Relaxed structures: Fd-3m MgRh2O4(100) on Pnnm RuAs2(101)

1 cell of MgRh2O4(100) on 1 of RuAs2(101), with [011] along [010]; the film is strained by +2.8% and +2.7% in the plane and −3.7% along its normal. The learned potential PET-MAD placed the film on the substrate, for up to three pairs of terminations. DFT then relaxed up to 6 Å on each side of the interface, with the rest of the substrate held and the rest of the film rigid, and the same atoms of each slab alone.

The interface (36 As, 11 Mg, 44 O, 22 Rh and 18 Ru atoms), relaxed in r2SCAN+rVV10:
131
Lattice="6.1928 0 0 0 6.1973 0 0 0 60.48" pbc="T T F"
As 0.852 1.484 7.604
As 2.245 4.581 7.595
Ru 3.028 2.346 8.073
Ru 0.07 5.446 8.071
As 3.943 0.094 8.183
As 5.352 3.191 8.184
As 0.831 0.02 10.164
As 2.267 3.124 10.165
Ru 3.109 0.825 10.59
Ru 6.182 3.924 10.592
As 5.352 1.666 10.995
As 3.94 4.767 10.995
As 2.269 1.658 12.741
As 0.827 4.756 12.741
Ru 0 2.468 13.188
Ru 3.096 5.566 13.188
As 5.366 0.179 13.634
As 3.923 3.278 13.634
As 2.269 0.213 15.361
As 0.827 3.312 15.361
Ru 0 1.024 15.808
Ru 3.096 4.122 15.808
As 3.923 1.834 16.254
As 5.366 4.932 16.254
As 0.827 1.868 17.981
As 2.269 4.966 17.981
Ru 3.096 2.678 18.428
Ru 0 5.777 18.428
As 3.923 0.39 18.874
As 5.366 3.488 18.874
As 0.827 0.424 20.601
As 2.269 3.522 20.601
Ru 3.096 1.234 21.048
Ru 0 4.333 21.048
As 5.366 2.044 21.494
As 3.923 5.143 21.494
As 2.269 2.078 23.221
As 0.827 5.177 23.221
Ru 0 2.888 23.668
Ru 3.096 5.987 23.668
As 5.366 0.6 24.114
As 3.923 3.699 24.114
As 2.268 0.669 25.807
As 0.83 3.717 25.839
Ru 6.187 1.442 26.297
Ru 3.103 4.531 26.262
As 5.381 5.353 26.725
As 3.908 2.267 26.833
As 2.324 5.499 28.301
As 0.824 2.281 28.481
Ru 6.178 0.001 28.873
Ru 3.09 3.128 29.012
As 5.352 3.903 29.362
As 3.802 0.789 29.521
Rh 1.72 4.968 30.547
O 0.223 0.048 30.873
O 0.135 3.714 30.909
Mg 0.201 1.861 31.454
Rh 3.237 3.505 32.024
Rh 3.286 0.36 32.083
O 1.979 1.926 32.12
O 4.542 1.943 32.069
O 4.455 5.014 32.351
O 2.022 5.024 32.46
Mg 0.06 5.006 32.956
O 0.179 0.552 34.084
O 3.277 0.584 34.145
Rh 1.742 1.919 34.121
Rh 4.822 1.924 34.112
O 0.181 3.278 34.094
O 3.285 3.239 34.175
Mg 3.297 5.007 35.079
Rh 0.191 0.367 36.147
O 1.56 1.914 36.14
O 5.014 1.922 36.139
Rh 0.191 3.466 36.145
O 1.562 5.011 36.154
O 5.013 5.02 36.155
Mg 3.287 1.918 37.172
O 0.199 0.189 38.192
O 3.294 0.19 38.205
O 0.19 3.644 38.189
O 3.286 3.645 38.207
Rh 1.742 5.015 38.199
Rh 4.839 5.017 38.2
Mg 0.193 1.917 39.227
Rh 3.288 0.367 40.249
O 1.917 5.02 40.243
O 4.657 5.013 40.243
O 1.917 1.921 40.259
O 4.659 1.913 40.258
Rh 3.287 3.466 40.251
Mg 0.191 5.017 41.276
O 0.19 0.547 42.311
O 3.286 0.545 42.293
Rh 1.742 1.919 42.303
Rh 4.838 1.917 42.303
O 0.197 3.289 42.309
O 3.295 3.288 42.295
Mg 3.289 5.016 43.331
O 1.56 1.914 44.347
O 5.014 1.922 44.347
Rh 0.191 0.367 44.355
Rh 0.191 3.466 44.352
O 1.562 5.011 44.362
O 5.013 5.02 44.363
Mg 3.287 1.918 45.379
O 0.199 0.189 46.399
O 3.294 0.19 46.413
O 0.19 3.644 46.397
O 3.286 3.645 46.415
Rh 1.742 5.015 46.407
Rh 4.839 5.017 46.407
Mg 0.217 1.935 47.495
O 1.989 1.907 48.431
O 4.646 5.002 48.438
Rh 3.303 0.351 48.453
O 4.643 1.904 48.489
Rh 3.299 3.46 48.466
O 1.927 5.003 48.451
Mg 0.091 4.898 49.598
O 0.277 3.088 50.199
O 0.271 0.597 50.27
O 3.343 0.542 50.471
Rh 1.77 1.858 50.457
Rh 4.936 1.879 50.451
O 3.326 3.232 50.517
Mg 3.454 5.024 51.48
O 5.362 5.055 51.612
Rh 0.712 5.988 52.036
O 2.185 5.591 52.917

The strained slab of Fd-3m MgRh2O4(100) alone (11 Mg, 44 O and 22 Rh atoms), relaxed in r2SCAN+rVV10:
77
Lattice="6.1928 0 0 0 6.1973 0 0 0 38.4" pbc="T T F"
O 0.742 0.627 7.672
Rh 1.277 5.343 8.457
O 0.213 3.908 8.875
Mg 0.212 2.003 8.998
Rh 3.286 0.316 10.041
O 1.931 1.893 9.999
O 4.625 1.89 9.956
Rh 3.273 3.498 10.027
O 1.996 5.026 10.246
O 4.484 5.017 10.374
Mg 0.103 4.849 10.933
O 0.185 0.49 12.024
O 3.266 0.549 12.03
Rh 1.722 1.859 12.016
Rh 4.835 1.853 12.015
O 0.18 3.192 12.045
O 3.27 3.19 11.999
Mg 3.314 4.961 12.989
Rh 0.195 0.296 14.071
O 1.564 1.843 14.063
O 5.017 1.85 14.063
Rh 0.195 3.394 14.068
O 1.566 4.94 14.078
O 5.017 4.948 14.079
Mg 3.291 1.847 15.095
O 0.202 0.118 16.115
O 3.297 0.118 16.128
O 0.194 3.572 16.113
O 3.29 3.574 16.13
Rh 1.746 4.944 16.122
Rh 4.843 4.946 16.123
Mg 0.197 1.846 17.15
Rh 3.292 0.296 18.172
O 1.921 1.849 18.183
O 4.662 1.841 18.181
Rh 3.291 3.394 18.175
O 1.921 4.949 18.166
O 4.661 4.941 18.167
Mg 0.195 4.945 19.199
O 0.194 0.475 20.234
O 3.29 0.473 20.217
Rh 1.746 1.847 20.227
Rh 4.842 1.845 20.226
O 0.201 3.217 20.232
O 3.299 3.216 20.219
Mg 3.293 4.944 21.254
Rh 0.195 0.296 22.279
O 1.564 1.843 22.271
O 5.017 1.85 22.27
Rh 0.195 3.394 22.276
O 1.566 4.94 22.285
O 5.017 4.948 22.287
Mg 3.291 1.847 23.303
O 0.202 0.118 24.323
O 3.297 0.118 24.336
O 0.194 3.572 24.321
O 3.29 3.574 24.338
Rh 1.746 4.944 24.33
Rh 4.843 4.946 24.331
Mg 0.221 1.864 25.418
Rh 3.307 0.279 26.377
O 1.993 1.835 26.355
O 4.646 1.833 26.413
Rh 3.303 3.389 26.39
O 1.931 4.932 26.375
O 4.65 4.93 26.362
Mg 0.095 4.826 27.522
O 0.281 3.017 28.122
O 0.275 0.525 28.194
O 3.347 0.471 28.394
Rh 1.774 1.786 28.381
Rh 4.94 1.807 28.375
O 3.33 3.16 28.44
Mg 3.457 4.952 29.403
O 5.365 4.983 29.535
Rh 0.716 5.916 29.96
O 2.188 5.519 30.841

The interface (36 As, 11 Mg, 44 O, 22 Rh and 18 Ru atoms), relaxed in r2SCAN+rVV10:
131
Lattice="6.1928 0 0 0 6.1973 0 0 0 60.48" pbc="T T F"
As 0.852 1.484 7.447
As 2.245 4.581 7.438
Ru 3.028 2.346 7.916
Ru 0.07 5.446 7.914
As 3.943 0.094 8.026
As 5.352 3.191 8.027
As 0.831 0.02 10.007
As 2.267 3.124 10.008
Ru 3.109 0.825 10.433
Ru 6.182 3.924 10.435
As 5.352 1.666 10.838
As 3.94 4.767 10.838
As 2.269 1.658 12.584
As 0.827 4.756 12.584
Ru 0 2.468 13.031
Ru 3.096 5.566 13.031
As 5.366 0.179 13.478
As 3.923 3.278 13.478
As 2.269 0.213 15.204
As 0.827 3.312 15.204
Ru 0 1.024 15.651
Ru 3.096 4.122 15.651
As 3.923 1.834 16.098
As 5.366 4.932 16.098
As 0.827 1.868 17.824
As 2.269 4.966 17.824
Ru 3.096 2.678 18.271
Ru 0 5.777 18.271
As 3.923 0.39 18.718
As 5.366 3.488 18.718
As 0.827 0.424 20.444
As 2.269 3.522 20.444
Ru 3.096 1.234 20.891
Ru 0 4.333 20.891
As 5.366 2.044 21.338
As 3.923 5.143 21.338
As 2.269 2.078 23.064
As 0.827 5.177 23.064
Ru 0 2.888 23.511
Ru 3.096 5.987 23.511
As 5.366 0.6 23.958
As 3.923 3.699 23.958
As 0.834 3.777 25.643
As 2.285 0.642 25.674
Ru 0.018 1.454 26.101
Ru 3.11 4.571 26.137
As 3.931 2.244 26.594
As 5.38 5.381 26.652
As 0.797 2.422 28.156
As 2.288 5.338 28.329
Ru 3.124 3.103 28.704
Ru 0.084 0.073 28.754
As 5.421 3.906 29.249
As 3.671 0.597 29.783
Rh 1.54 1.734 30.408
O 2.744 3.308 30.603
O 0.301 0.274 30.702
Mg 0.304 4.776 31.603
Rh 3.432 0.26 32.296
O 1.979 1.756 32.46
Rh 3.346 3.312 32.46
O 4.718 4.847 32.461
O 2.039 4.89 32.487
O 4.681 1.826 32.556
Mg 0.226 1.751 33.474
O 3.402 0.048 34.429
O 0.321 0.038 34.495
O 0.319 3.518 34.481
O 3.434 3.518 34.491
Rh 1.877 4.889 34.487
Rh 4.955 4.887 34.479
Mg 3.431 1.767 35.471
Rh 0.329 0.231 36.534
O 1.701 1.784 36.541
O 5.152 1.776 36.542
Rh 0.33 3.33 36.531
O 1.699 4.881 36.526
O 5.152 4.874 36.526
Mg 3.425 4.878 37.558
O 0.337 0.409 38.578
O 3.432 0.408 38.592
Rh 1.88 1.78 38.586
Rh 4.977 1.779 38.586
O 0.328 3.152 38.576
O 3.425 3.151 38.593
Mg 0.331 4.878 39.613
Rh 3.426 0.231 40.635
O 2.055 1.776 40.63
O 4.795 1.783 40.63
Rh 3.425 3.33 40.638
O 2.055 4.875 40.646
O 4.797 4.883 40.645
Mg 0.329 1.779 41.662
O 0.328 0.052 42.697
O 3.424 0.053 42.68
O 0.335 3.507 42.695
O 3.433 3.508 42.682
Rh 1.881 4.877 42.69
Rh 4.976 4.879 42.69
Mg 3.428 1.78 43.717
Rh 0.329 0.231 44.742
O 1.701 1.784 44.749
O 5.152 1.776 44.75
Rh 0.33 3.33 44.739
O 1.699 4.881 44.734
O 5.152 4.874 44.734
Mg 3.425 4.878 45.766
O 0.337 0.409 46.786
O 3.432 0.408 46.799
Rh 1.88 1.78 46.794
Rh 4.977 1.779 46.794
O 0.328 3.152 46.784
O 3.425 3.151 46.801
Mg 0.346 4.866 47.844
Rh 3.431 0.245 48.834
O 2.08 1.791 48.832
O 4.799 1.793 48.844
Rh 3.434 3.348 48.845
O 2.092 4.893 48.804
O 4.766 4.892 48.815
Mg 0.353 1.909 49.814
O 0.346 3.651 50.672
O 0.334 0.123 50.819
O 3.444 0.116 50.864
O 3.462 3.588 50.909
Rh 1.869 4.942 50.9
Rh 5.038 4.966 50.86
Mg 3.701 1.835 51.791
Rh 0.025 0.147 52.813
O 1.475 5.219 52.758
O 4.961 1.424 53.156

The strained slab of Fd-3m MgRh2O4(100) alone (11 Mg, 44 O and 22 Rh atoms), relaxed in r2SCAN+rVV10:
77
Lattice="6.1928 0 0 0 6.1973 0 0 0 36" pbc="T T F"
O 0.909 0.247 6.564
Rh 2.195 1.534 6.813
O 3.337 2.995 6.899
Mg 0.418 5.203 7.912
Rh 3.479 0.303 8.806
O 2.118 1.785 8.795
Rh 3.522 3.326 8.755
O 2.148 4.879 8.795
O 4.87 4.895 8.77
O 4.796 1.81 9.037
Mg 0.367 1.817 9.854
O 3.59 0.019 10.818
O 0.489 0.056 10.812
O 0.493 3.538 10.836
Rh 2.035 4.881 10.826
Rh 5.125 4.884 10.82
O 3.58 3.545 10.855
Mg 3.618 1.794 11.812
Rh 0.507 0.234 12.871
O 1.879 1.787 12.878
O 5.33 1.779 12.879
Rh 0.508 3.333 12.868
O 1.877 4.885 12.863
O 5.33 4.878 12.863
Mg 3.604 4.881 13.895
O 0.515 0.412 14.915
O 3.61 0.411 14.928
Rh 2.058 1.784 14.923
Rh 5.155 1.782 14.923
O 0.506 3.155 14.913
O 3.603 3.154 14.93
Mg 0.509 4.881 15.95
Rh 3.604 0.234 16.972
O 2.234 1.779 16.967
O 4.973 1.786 16.967
Rh 3.604 3.333 16.975
O 2.234 4.878 16.983
O 4.975 4.886 16.982
Mg 0.507 1.782 17.999
O 0.507 0.055 19.034
O 3.603 0.057 19.017
O 0.514 3.51 19.032
O 3.612 3.511 19.019
Rh 2.059 4.88 19.027
Rh 5.155 4.882 19.027
Mg 3.606 1.783 20.054
Rh 0.507 0.234 21.079
O 1.879 1.787 21.085
O 5.33 1.779 21.087
Rh 0.508 3.333 21.076
O 1.877 4.885 21.071
O 5.33 4.878 21.071
Mg 3.604 4.881 22.103
O 0.515 0.412 23.123
O 3.61 0.411 23.136
Rh 2.058 1.784 23.131
Rh 5.155 1.782 23.131
O 0.506 3.155 23.121
O 3.603 3.154 23.138
Mg 0.524 4.869 24.181
O 2.27 4.896 25.141
Rh 3.61 0.248 25.171
O 2.259 1.794 25.169
O 4.977 1.797 25.181
Rh 3.612 3.351 25.182
O 4.944 4.895 25.152
Mg 0.532 1.913 26.151
O 0.524 3.654 27.009
O 0.513 0.126 27.156
O 3.623 0.119 27.201
O 3.641 3.591 27.246
Rh 2.047 4.946 27.237
Rh 5.216 4.969 27.197
Mg 3.88 1.838 28.128
O 1.653 5.222 29.095
Rh 0.203 0.15 29.15
O 5.139 1.428 29.493
